Relaxed point defects in Hf5N4 (R-3m)

Each is one defect in a periodic cell, named by the atoms that it adds and removes. Nearby atoms may have rearranged, and its site needn't be the most stable one. Unless it was free, the lattice is the bulk crystal's, which may come from another functional.

One interstitial He atom (HeHf15N12), relaxed in r2SCAN with the lattice free:
28
Lattice="-4.8283 -2.7765 -0.1948 0.0001 -5.5533 -0.389 0.0005 4.6358 13.3736" pbc="T T T"
N -1.608 -4.739 0.924
N -3.211 -1.955 1.121
N -0.005 -1.955 1.121
Hf -4.824 -6.673 2.082
Hf -3.22 -3.896 2.277
Hf -1.608 -1.128 2.506
N -3.155 -5.877 3.463
N -1.608 -2.994 3.666
N -0.061 -0.324 3.852
Hf -4.681 -5.091 4.785
Hf -3.363 -2.314 4.98
Hf -1.608 0.715 5.189
He -1.609 -1.358 5.711
Hf -3.215 -4.267 7.463
Hf -1.607 -1.497 7.783
Hf 0.001 1.286 7.852
N -3.216 -0.66 9.072
N 0 -0.661 9.072
N -1.607 2.122 9.271
Hf -3.232 -2.606 10.201
Hf -4.811 0.171 10.396
Hf -1.608 0.196 10.404
N -4.824 -1.766 11.578
N -1.607 -1.764 11.577
N -3.219 1.011 11.773
Hf -3.228 -0.933 12.951
Hf -4.816 1.844 13.146
Hf -1.608 1.841 13.142

One interstitial B atom (BHf45N36), relaxed in r2SCAN with the lattice free:
82
Lattice="-4.7856 -8.3048 0.0182 -9.5711 0 0 0 7.4109 -13.176" pbc="T T T"
N -12.76 0.01 -11.852
N -9.577 -0.001 -11.862
N -6.372 -0.001 -11.862
N -11.168 2.785 -11.876
N -7.975 2.789 -11.866
N -4.782 2.785 -11.876
N -9.576 5.542 -11.878
N -6.374 5.542 -11.878
N -3.189 5.544 -11.881
Hf -12.76 -1.83 -10.516
Hf -9.574 -1.839 -10.514
Hf -6.376 -1.839 -10.514
Hf -11.172 0.939 -10.526
Hf -7.975 0.937 -10.542
Hf -4.777 0.939 -10.526
Hf -9.572 3.709 -10.522
Hf -6.378 3.709 -10.522
Hf -3.189 3.706 -10.508
N -11.179 -0.911 -9.296
N -7.975 -0.91 -9.279
N -4.77 -0.911 -9.296
N -9.573 1.864 -9.276
N -6.377 1.864 -9.276
N -3.189 1.85 -9.299
N -7.975 4.642 -9.3
N -4.796 4.638 -9.301
N -1.583 4.638 -9.301
Hf -9.577 0.014 -7.96
Hf -6.372 0.014 -7.96
Hf -7.975 2.773 -7.955
Hf -11.166 -2.756 -7.893
Hf -7.975 -2.784 -7.923
Hf -4.784 -2.756 -7.893
Hf -3.189 0.02 -7.893
Hf -4.746 2.808 -7.93
Hf -1.633 2.808 -7.93
B -7.975 0.914 -6.595
Hf -9.569 -3.722 -5.278
Hf -6.381 -3.722 -5.278
Hf -11.204 -0.98 -5.26
Hf -4.746 -0.98 -5.26
Hf -3.189 1.808 -5.296
Hf -12.76 -3.693 -5.248
Hf -7.975 -0.945 -5.234
Hf -9.577 1.814 -5.229
Hf -6.372 1.814 -5.229
N -12.76 -5.568 -3.892
N -9.556 -5.567 -3.876
N -6.394 -5.567 -3.876
N -11.154 -2.81 -3.889
N -7.975 -2.815 -3.889
N -4.796 -2.81 -3.889
N -9.573 -0.036 -3.914
N -6.377 -0.036 -3.914
N -3.189 -0.023 -3.891
Hf -11.161 -4.638 -2.657
Hf -7.975 -4.647 -2.655
Hf -4.788 -4.638 -2.657
Hf -9.572 -1.881 -2.667
Hf -6.378 -1.881 -2.667
Hf -3.189 -1.878 -2.681
Hf -4.777 0.889 -2.663
Hf -1.601 0.889 -2.663
Hf -7.975 0.891 -2.648
N -11.158 -6.476 -1.31
N -7.975 -6.487 -1.319
N -4.792 -6.476 -1.31
N -9.576 -3.714 -1.312
N -6.374 -3.714 -1.312
N -3.189 -3.716 -1.308
N -7.975 -0.961 -1.324
N -4.782 -0.957 -1.314
N -1.597 -0.957 -1.314
Hf -12.76 -5.579 0.002
Hf -9.559 -5.569 -0.003
Hf -6.391 -5.569 -0.003
Hf -11.164 -2.792 -0.007
Hf -7.975 -2.792 -0.007
Hf -4.786 -2.792 -0.007
Hf -9.559 -0.014 -0.011
Hf -6.391 -0.014 -0.011
Hf -3.189 -0.005 -0.015

One interstitial C atom (CHf45N36), relaxed in r2SCAN with the lattice free:
82
Lattice="-4.7817 -8.2965 0.0168 -9.5634 0 0 0 7.4013 -13.1524" pbc="T T T"
Hf -7.96 4.652 -13.145
Hf -4.789 4.652 -13.145
Hf -6.374 7.394 -13.148
N -12.752 0.042 -11.836
N -9.559 0.042 -11.836
N -6.374 0.045 -11.828
N -11.156 2.802 -11.835
N -7.971 2.797 -11.84
N -4.778 2.797 -11.84
N -9.556 5.559 -11.838
N -6.374 5.562 -11.83
N -3.192 5.559 -11.838
Hf -12.742 -1.804 -10.487
Hf -9.57 -1.804 -10.487
Hf -6.374 -1.804 -10.506
Hf -11.156 0.961 -10.472
Hf -7.969 0.966 -10.481
Hf -4.779 0.966 -10.481
Hf -9.556 3.72 -10.494
Hf -6.374 3.728 -10.484
Hf -3.193 3.72 -10.494
N -11.156 -0.893 -9.258
N -9.551 1.893 -9.265
N -6.374 1.889 -9.253
N -3.197 1.893 -9.265
N -7.963 4.65 -9.263
N -4.786 4.65 -9.263
N -1.592 4.656 -9.254
N -7.963 -0.884 -9.233
N -4.785 -0.884 -9.233
Hf -11.156 -2.724 -7.862
Hf -7.956 -2.718 -7.897
Hf -4.792 -2.718 -7.897
Hf -6.374 0.012 -7.894
Hf -9.597 0.064 -7.903
Hf -3.152 0.064 -7.903
Hf -7.966 2.805 -7.877
Hf -4.782 2.805 -7.877
Hf -1.592 2.774 -7.911
C -6.374 -1.825 -6.567
Hf -11.156 -0.926 -5.273
Hf -9.564 1.841 -5.274
Hf -3.185 1.841 -5.274
Hf -12.715 -3.714 -5.231
Hf -9.597 -3.714 -5.231
Hf -6.374 -3.662 -5.241
Hf -7.956 -0.932 -5.237
Hf -4.792 -0.932 -5.237
Hf -6.374 1.872 -5.24
N -12.761 -5.544 -3.87
N -9.551 -5.544 -3.87
N -6.374 -5.54 -3.881
N -11.156 -2.758 -3.876
N -7.963 -2.766 -3.901
N -4.785 -2.766 -3.901
N -9.567 -0.004 -3.888
N -6.374 -0.01 -3.897
N -3.181 -0.004 -3.888
Hf -11.156 -4.611 -2.662
Hf -7.969 -4.617 -2.654
Hf -4.779 -4.617 -2.654
Hf -7.974 0.926 -2.657
Hf -4.774 0.926 -2.657
Hf -1.592 0.918 -2.667
Hf -9.57 -1.846 -2.648
Hf -6.374 -1.847 -2.629
Hf -3.178 -1.846 -2.648
N -11.156 -6.453 -1.3
N -7.971 -6.447 -1.294
N -4.778 -6.447 -1.294
N -9.559 -3.692 -1.299
N -6.374 -3.695 -1.306
N -3.189 -3.692 -1.299
N -7.974 -0.913 -1.314
N -4.775 -0.913 -1.314
N -1.592 -0.916 -1.321
Hf -12.742 -5.526 0.009
Hf -9.57 -5.526 0.009
Hf -6.374 -5.526 0.009
Hf -1.592 -2.748 -0.003
Hf -3.178 -0.006 -0.006
Hf -0.007 -0.006 -0.006

One interstitial Cl atom (ClHf45N36), relaxed in r2SCAN with the lattice free:
82
Lattice="-4.7902 -8.3078 0.0094 -9.5805 0 0 0 7.3996 -13.2134" pbc="T T T"
Hf -6.385 7.381 -13.207
N -12.769 0.032 -11.903
N -9.581 0.032 -11.903
N -6.385 0.037 -11.9
N -11.175 2.777 -11.9
N -7.981 2.776 -11.914
N -4.79 2.776 -11.914
N -9.575 5.54 -11.89
N -6.385 5.542 -11.897
N -3.195 5.54 -11.89
Hf -12.757 -1.818 -10.575
Hf -9.593 -1.818 -10.575
Hf -6.385 -1.828 -10.599
Hf -7.995 0.942 -10.554
Hf -4.775 0.942 -10.554
Hf -9.58 3.697 -10.573
Hf -3.19 3.697 -10.573
Hf -11.175 0.936 -10.518
Hf -6.385 3.711 -10.548
N -11.175 -0.917 -9.32
N -7.976 -0.914 -9.322
N -4.794 -0.914 -9.322
N -9.571 1.874 -9.326
N -6.385 1.887 -9.345
N -3.199 1.874 -9.326
N -7.963 4.629 -9.349
N -4.807 4.629 -9.349
N -1.595 4.646 -9.332
Hf -8.079 -2.812 -8.027
Hf -4.691 -2.812 -8.027
Hf -6.385 0.128 -8.018
Hf -11.175 -2.747 -7.922
Hf -9.606 0.038 -7.941
Hf -3.164 0.038 -7.941
Hf -7.985 2.78 -7.932
Hf -4.785 2.78 -7.932
Hf -1.595 2.758 -7.948
Cl -6.385 -1.84 -6.606
Hf -12.744 -3.718 -5.272
Hf -9.606 -3.718 -5.272
Hf -11.175 -0.933 -5.291
Hf -9.575 1.847 -5.29
Hf -3.195 1.847 -5.29
Hf -6.385 1.87 -5.274
Hf -6.385 -3.808 -5.194
Hf -8.079 -0.868 -5.186
Hf -4.691 -0.868 -5.186
N -12.779 -5.554 -3.886
N -9.571 -5.554 -3.886
N -6.385 -5.567 -3.867
N -11.175 -2.763 -3.893
N -7.976 -2.766 -3.891
N -4.794 -2.766 -3.891
N -9.597 -0.001 -3.873
N -6.385 -0.019 -3.89
N -3.173 -0.001 -3.873
Hf -11.175 -4.616 -2.694
Hf -7.995 -4.622 -2.659
Hf -4.775 -4.622 -2.659
Hf -1.595 0.917 -2.674
Hf -9.593 -1.862 -2.638
Hf -6.385 -1.853 -2.614
Hf -3.177 -1.862 -2.638
Hf -7.98 0.93 -2.649
Hf -4.79 0.93 -2.649
N -11.175 -6.457 -1.313
N -7.981 -6.456 -1.299
N -4.79 -6.456 -1.299
N -9.581 -3.712 -1.31
N -6.385 -3.717 -1.312
N -3.189 -3.712 -1.31
N -7.986 -0.912 -1.331
N -4.784 -0.912 -1.331
N -1.595 -0.914 -1.325
Hf -12.759 -5.54 0
Hf -9.592 -5.54 0
Hf -6.385 -5.54 0
Hf -1.595 -2.753 -0.015
Hf -7.981 -2.743 0.003
Hf -4.789 -2.743 0.003
Hf -9.579 -0.029 -0.012
Hf -3.191 -0.029 -0.012

One interstitial O atom (Hf45N36O), relaxed in r2SCAN with the lattice free:
82
Lattice="-4.7745 -8.2915 0.024 -9.5491 0 0 0 7.4082 -13.1435" pbc="T T T"
Hf -7.954 4.659 -13.134
Hf -4.774 4.659 -13.134
Hf -6.364 7.4 -13.138
N -12.734 0.049 -11.821
N -9.543 0.049 -11.821
N -6.364 0.051 -11.819
N -11.139 2.804 -11.82
N -7.953 2.799 -11.834
N -4.776 2.799 -11.834
N -9.546 5.563 -11.825
N -6.364 5.558 -11.826
N -3.182 5.563 -11.825
Hf -12.721 -1.794 -10.475
Hf -9.556 -1.794 -10.475
Hf -6.364 -1.796 -10.493
Hf -11.139 0.965 -10.455
Hf -7.959 0.971 -10.465
Hf -4.769 0.971 -10.465
Hf -9.543 3.728 -10.487
Hf -6.364 3.731 -10.463
Hf -3.186 3.728 -10.487
N -9.543 1.899 -9.25
N -3.186 1.899 -9.25
N -7.961 4.665 -9.254
N -4.767 4.665 -9.254
N -1.59 4.68 -9.25
N -11.139 -0.878 -9.238
N -7.937 -0.885 -9.228
N -4.791 -0.885 -9.228
N -6.364 1.887 -9.24
Hf -11.139 -2.718 -7.861
Hf -7.975 -2.728 -7.872
Hf -4.754 -2.728 -7.872
Hf -9.558 0.058 -7.881
Hf -6.364 0.063 -7.867
Hf -3.17 0.058 -7.881
Hf -7.953 2.812 -7.878
Hf -4.776 2.812 -7.878
Hf -1.59 2.799 -7.897
O -6.364 -1.825 -6.562
Hf -6.364 -3.713 -5.256
Hf -11.139 -0.931 -5.262
Hf -7.975 -0.921 -5.252
Hf -4.754 -0.921 -5.252
Hf -9.55 1.829 -5.269
Hf -3.178 1.829 -5.269
Hf -12.719 -3.708 -5.242
Hf -9.558 -3.708 -5.242
Hf -6.364 1.843 -5.25
N -12.735 -5.549 -3.873
N -9.543 -5.549 -3.873
N -6.364 -5.537 -3.883
N -11.139 -2.771 -3.885
N -7.937 -2.765 -3.895
N -4.791 -2.765 -3.895
N -9.542 -0.023 -3.893
N -6.364 -0.038 -3.897
N -3.187 -0.023 -3.893
Hf -11.139 -4.615 -2.668
Hf -7.959 -4.621 -2.658
Hf -4.769 -4.621 -2.658
Hf -7.96 0.914 -2.66
Hf -4.768 0.914 -2.66
Hf -1.59 0.91 -2.684
Hf -9.556 -1.856 -2.648
Hf -6.364 -1.854 -2.63
Hf -3.172 -1.856 -2.648
N -11.139 -6.453 -1.303
N -7.953 -6.449 -1.289
N -4.776 -6.449 -1.289
N -9.543 -3.698 -1.302
N -6.364 -3.701 -1.305
N -3.185 -3.698 -1.302
N -7.956 -0.921 -1.322
N -4.772 -0.921 -1.322
N -1.59 -0.917 -1.321
Hf -12.718 -5.529 0.01
Hf -9.559 -5.529 0.01
Hf -6.364 -5.529 0.01
Hf -11.139 -2.758 -0.009
Hf -9.549 -0.017 -0.013
Hf -3.18 -0.017 -0.013

One interstitial F atom (FHf45N36), relaxed in r2SCAN with the lattice free:
82
Lattice="-4.7791 -8.3135 0.036 -9.5583 0 0 0 7.4471 -13.2287" pbc="T T T"
Hf -7.964 4.678 -13.214
N -12.743 0.062 -11.895
N -9.561 0.067 -11.899
N -6.368 0.067 -11.899
N -11.146 2.839 -11.917
N -7.964 2.837 -11.902
N -4.783 2.839 -11.917
N -9.557 5.599 -11.909
N -6.372 5.599 -11.909
N -3.185 5.598 -11.92
Hf -9.566 -1.778 -10.554
Hf -6.362 -1.778 -10.554
Hf -11.158 1.002 -10.556
Hf -7.964 1.009 -10.561
Hf -4.77 1.002 -10.556
Hf -3.185 3.758 -10.568
Hf -12.743 -1.768 -10.528
Hf -9.558 3.766 -10.546
Hf -6.371 3.766 -10.546
N -7.964 -0.843 -9.411
N -11.156 -0.836 -9.313
N -4.772 -0.836 -9.313
N -9.566 1.927 -9.318
N -6.363 1.927 -9.318
N -3.185 1.923 -9.334
N -7.964 4.703 -9.326
N -4.777 4.696 -9.339
N -1.593 4.696 -9.339
Hf -7.964 -2.775 -7.977
Hf -9.633 0.113 -7.981
Hf -6.296 0.113 -7.981
Hf -4.759 2.845 -7.952
Hf -1.611 2.845 -7.952
Hf -11.16 -2.696 -7.903
Hf -4.769 -2.696 -7.903
Hf -3.185 0.094 -7.928
Hf -7.964 2.85 -7.927
F -7.964 -0.862 -7.102
Hf -9.558 -3.726 -5.27
Hf -6.37 -3.726 -5.27
Hf -11.166 -0.948 -5.266
Hf -4.763 -0.948 -5.266
Hf -9.57 1.836 -5.279
Hf -6.358 1.836 -5.279
Hf -3.185 1.832 -5.304
Hf -12.743 -3.719 -5.248
Hf -7.964 -0.955 -5.101
N -12.743 -5.575 -3.877
N -9.551 -5.572 -3.874
N -6.377 -5.572 -3.874
N -11.143 -2.795 -3.891
N -7.964 -2.789 -3.857
N -4.786 -2.795 -3.891
N -9.551 -0.029 -3.865
N -6.378 -0.029 -3.865
N -3.185 -0.018 -3.896
Hf -11.151 -4.635 -2.661
Hf -7.964 -4.631 -2.66
Hf -4.777 -4.635 -2.661
Hf -3.185 -1.869 -2.67
Hf -4.781 0.902 -2.678
Hf -1.589 0.902 -2.678
Hf -9.577 -1.876 -2.627
Hf -6.352 -1.876 -2.627
Hf -7.964 0.927 -2.644
N -11.142 -6.467 -1.286
N -7.964 -6.471 -1.297
N -4.787 -6.467 -1.286
N -9.56 -3.715 -1.297
N -6.368 -3.715 -1.297
N -3.185 -3.705 -1.299
N -7.964 -0.93 -1.309
N -4.768 -0.928 -1.311
N -1.602 -0.928 -1.311
Hf -12.743 -5.55 0.018
Hf -9.555 -5.542 0.013
Hf -6.373 -5.542 0.013
Hf -11.148 -2.766 0
Hf -4.781 -2.766 0
Hf -9.553 -0.007 -0.006
Hf -6.375 -0.007 -0.006
Hf -3.185 -0.006 -0.007

One interstitial Zn atom (Hf45N36Zn), relaxed in r2SCAN with the lattice free:
82
Lattice="-4.8254 -8.3323 -0.5965 -9.6507 0 0.0001 -0.0001 6.4698 -12.6462" pbc="T T T"
N -12.887 -1.007 -11.917
N -9.669 -1.009 -11.94
N -6.454 -1.009 -11.94
N -11.28 1.765 -11.719
N -8.062 1.757 -11.733
N -4.843 1.765 -11.719
N -3.236 4.549 -11.542
N -9.681 4.551 -11.536
N -6.442 4.551 -11.536
Hf -12.887 -2.96 -10.758
Hf -9.661 -2.948 -10.748
Hf -6.462 -2.948 -10.748
Hf -11.276 -0.178 -10.533
Hf -8.062 -0.184 -10.549
Hf -4.847 -0.178 -10.533
Hf -9.665 2.606 -10.359
Hf -6.458 2.606 -10.359
Hf -3.236 2.606 -10.332
N -11.29 -2.086 -9.416
N -8.062 -2.116 -9.414
N -4.833 -2.086 -9.416
N -9.702 0.656 -9.22
N -6.421 0.656 -9.22
N -3.236 0.66 -9.19
N -8.062 3.438 -9.074
N -4.826 3.414 -9.019
N -1.646 3.414 -9.019
Hf -11.159 -3.979 -8.322
Hf -4.964 -3.979 -8.322
Hf -8.061 -4.048 -8.18
Hf -9.66 -1.285 -7.979
Hf -6.463 -1.285 -7.979
Hf -3.236 -1.263 -7.981
Hf -8.061 1.366 -7.942
Hf -4.827 1.487 -7.784
Hf -1.645 1.487 -7.784
Zn -8.061 3.251 -6.374
Hf -9.652 -3.317 -5.561
Hf -6.471 -3.317 -5.561
Hf -12.887 -3.196 -5.402
Hf -8.061 -0.567 -5.363
Hf -11.288 -0.545 -5.365
Hf -4.835 -0.545 -5.365
Hf -3.236 2.218 -5.164
Hf -9.79 2.149 -5.022
Hf -6.333 2.149 -5.022
N -12.887 -5.268 -4.27
N -9.652 -5.244 -4.325
N -6.471 -5.244 -4.325
N -8.061 -2.49 -4.154
N -11.246 -2.486 -4.124
N -4.877 -2.486 -4.124
N -9.658 0.256 -3.928
N -6.465 0.256 -3.928
N -3.236 0.286 -3.931
Hf -11.284 -4.436 -2.986
Hf -8.061 -4.437 -3.012
Hf -4.839 -4.436 -2.986
Hf -9.672 -1.652 -2.811
Hf -6.451 -1.652 -2.811
Hf -3.236 -1.646 -2.795
Hf -8.061 1.13 -2.586
Hf -4.836 1.118 -2.596
Hf -1.636 1.118 -2.596
N -11.267 -6.381 -1.808
N -8.061 -6.379 -1.802
N -4.856 -6.381 -1.808
N -9.669 -3.595 -1.625
N -6.454 -3.595 -1.625
N -3.236 -3.587 -1.611
N -8.061 -0.823 -1.427
N -4.843 -0.821 -1.404
N -1.629 -0.821 -1.404
Hf -9.676 -5.528 -0.45
Hf -6.447 -5.528 -0.45
Hf -3.236 -5.539 -0.444
Hf -8.061 -2.761 -0.254
Hf -4.85 -2.772 -0.248
Hf -1.622 -2.772 -0.248
Hf -9.654 0.016 -0.051
Hf -6.469 0.016 -0.051
Hf -3.236 0.016 -0.051

One interstitial Li atom (Hf45LiN36), relaxed in r2SCAN with the lattice free:
82
Lattice="9.6282 -0.0086 -0.5874 4.8217 -8.3506 -0.0016 0.7928 7.8778 -13.3562" pbc="T T T"
N 13.717 0.481 -12.603
N 12.094 3.279 -12.592
N 10.488 6.049 -12.596
N 10.484 0.492 -12.402
N 8.886 3.281 -12.413
N 7.29 6.043 -12.41
N 7.297 0.499 -12.203
N 5.696 3.284 -12.21
N 4.08 6.064 -12.19
Hf 13.783 -1.311 -11.213
Hf 12.189 1.455 -11.225
Hf 10.579 4.24 -11.2
Hf 10.594 -1.314 -11.029
Hf 8.976 1.466 -11.017
Hf 7.367 4.245 -11.007
Hf 7.373 -1.311 -10.824
Hf 5.761 1.47 -10.831
Hf 4.161 4.244 -10.822
N 12.261 -0.347 -9.872
N 10.665 2.451 -9.892
N 9.07 5.217 -9.897
N 9.042 -0.365 -9.699
N 7.447 2.435 -9.702
N 5.816 5.222 -9.699
N 5.861 -0.357 -9.504
N 4.23 2.459 -9.497
N 2.632 5.226 -9.493
Hf 12.344 -2.233 -8.563
Hf 10.671 0.662 -8.568
Hf 9.128 3.408 -8.473
Hf 9.127 -2.159 -8.282
Hf 7.533 0.635 -8.272
Hf 5.929 3.416 -8.272
Hf 4.386 0.67 -8.183
Hf 5.94 -2.154 -8.093
Hf 2.717 3.431 -8.091
Li 2.812 -0.231 -6.456
Hf 12.509 -3.921 -5.889
Hf 9.288 1.659 -5.886
Hf 10.766 -1.207 -5.785
Hf 9.286 -3.903 -5.694
Hf 7.693 -1.14 -5.694
Hf 6.096 1.662 -5.698
Hf 6.111 -3.896 -5.494
Hf 4.63 -1.195 -5.406
Hf 2.885 1.825 -5.407
N 12.595 -5.72 -4.488
N 11.005 -2.962 -4.469
N 9.365 -0.126 -4.466
N 9.424 -5.714 -4.272
N 7.781 -2.928 -4.266
N 6.19 -0.118 -4.27
N 2.956 -0.153 -4.191
N 6.141 -5.713 -4.077
N 4.551 -2.956 -4.078
Hf 11.067 -4.741 -3.147
Hf 9.459 -1.966 -3.137
Hf 7.854 0.82 -3.149
Hf 7.856 -4.737 -2.956
Hf 6.253 -1.965 -2.954
Hf 4.623 0.815 -2.949
Hf 4.651 -4.735 -2.763
Hf 1.453 0.816 -2.761
Hf 3.041 -1.938 -2.75
N 11.147 -6.556 -1.784
N 9.538 -3.776 -1.753
N 7.932 -0.989 -1.757
N 7.942 -6.531 -1.566
N 6.339 -3.77 -1.552
N 4.751 -0.99 -1.573
N 4.733 -6.547 -1.385
N 3.127 -3.772 -1.39
N 1.499 -0.984 -1.379
Hf 12.827 -5.58 -0.597
Hf 9.629 -0.008 -0.605
Hf 9.643 -5.59 -0.409
Hf 8.024 -2.786 -0.416
Hf 6.405 0.006 -0.41
Hf 6.405 -5.596 -0.209
Hf 4.782 -2.787 -0.216
Hf 3.196 -0.023 -0.222
Hf 1.617 -2.785 -0.023

One interstitial Ag atom (AgHf45N36), relaxed in r2SCAN with the lattice free:
82
Lattice="4.816 8.3576 -0.5882 4.8299 -8.3654 -0.0002 0.7956 7.8947 -13.4729" pbc="T T T"
N 8.893 8.84 -12.751
N 7.297 11.634 -12.761
N 5.691 14.396 -12.759
N 5.689 8.831 -12.553
N 4.079 11.634 -12.558
N 7.296 6.042 -12.531
N 2.485 8.834 -12.359
N 5.69 3.273 -12.341
N 4.085 6.045 -12.348
Hf 8.995 7.024 -11.376
Hf 7.363 9.819 -11.374
Hf 5.766 12.574 -11.363
Hf 7.386 4.232 -11.151
Hf 4.174 9.821 -11.189
Hf 5.775 7.029 -11.144
Hf 5.777 1.439 -10.987
Hf 2.549 7.036 -10.971
Hf 4.166 4.231 -10.943
N 9.024 5.2 -10.033
N 7.429 7.964 -10.035
N 5.847 10.78 -10.035
N 7.449 2.457 -9.841
N 5.853 5.213 -9.799
N 4.271 7.972 -9.84
N 5.849 -0.364 -9.707
N 4.26 2.459 -9.644
N 2.676 5.203 -9.649
Hf 7.697 0.696 -8.602
Hf 9.168 3.395 -8.582
Hf 7.52 6.173 -8.575
Hf 5.936 8.987 -8.581
Hf 5.93 -2.359 -8.394
Hf 4.165 0.694 -8.398
Hf 5.939 3.428 -8.382
Hf 4.351 6.176 -8.387
Hf 2.711 3.397 -8.192
Ag 6.021 -0.267 -6.976
Hf 7.689 4.429 -5.958
Hf 6.091 7.202 -5.959
Hf 4.507 10.016 -5.966
Hf 4.5 4.435 -5.76
Hf 2.86 1.656 -5.565
Hf 6.111 1.825 -5.558
Hf 1.272 4.404 -5.57
Hf 3.046 7.137 -5.555
Hf 4.344 -1.229 -5.35
N 7.833 2.624 -4.507
N 6.18 5.409 -4.506
N 4.598 8.225 -4.505
N 4.535 2.629 -4.304
N 2.952 5.372 -4.308
N 6.193 -0.169 -4.246
N 1.358 2.619 -4.153
N 4.592 -2.99 -4.111
N 2.941 -0.141 -4.112
Hf 7.862 0.8 -3.165
Hf 6.261 3.616 -3.177
Hf 4.664 6.371 -3.166
Hf 6.264 -1.973 -2.965
Hf 4.662 0.796 -2.981
Hf 3.045 3.601 -3.009
Hf 4.655 -4.766 -2.802
Hf 3.037 -1.989 -2.763
Hf 1.437 0.803 -2.809
N 7.964 -1.016 -1.79
N 6.336 1.793 -1.781
N 4.73 4.555 -1.78
N 6.351 -3.807 -1.612
N 4.726 -1.002 -1.593
N 3.126 1.787 -1.605
N 4.745 -6.576 -1.421
N 3.132 -3.802 -1.394
N 1.522 -0.999 -1.399
Hf 8.05 2.751 -0.632
Hf 6.425 5.547 -0.649
Hf 4.808 8.346 -0.643
Hf 6.424 -0.052 -0.425
Hf 4.807 2.748 -0.419
Hf 3.182 5.544 -0.436
Hf 4.827 -2.821 -0.244
Hf 3.208 -0.031 -0.24
Hf 1.589 2.758 -0.235
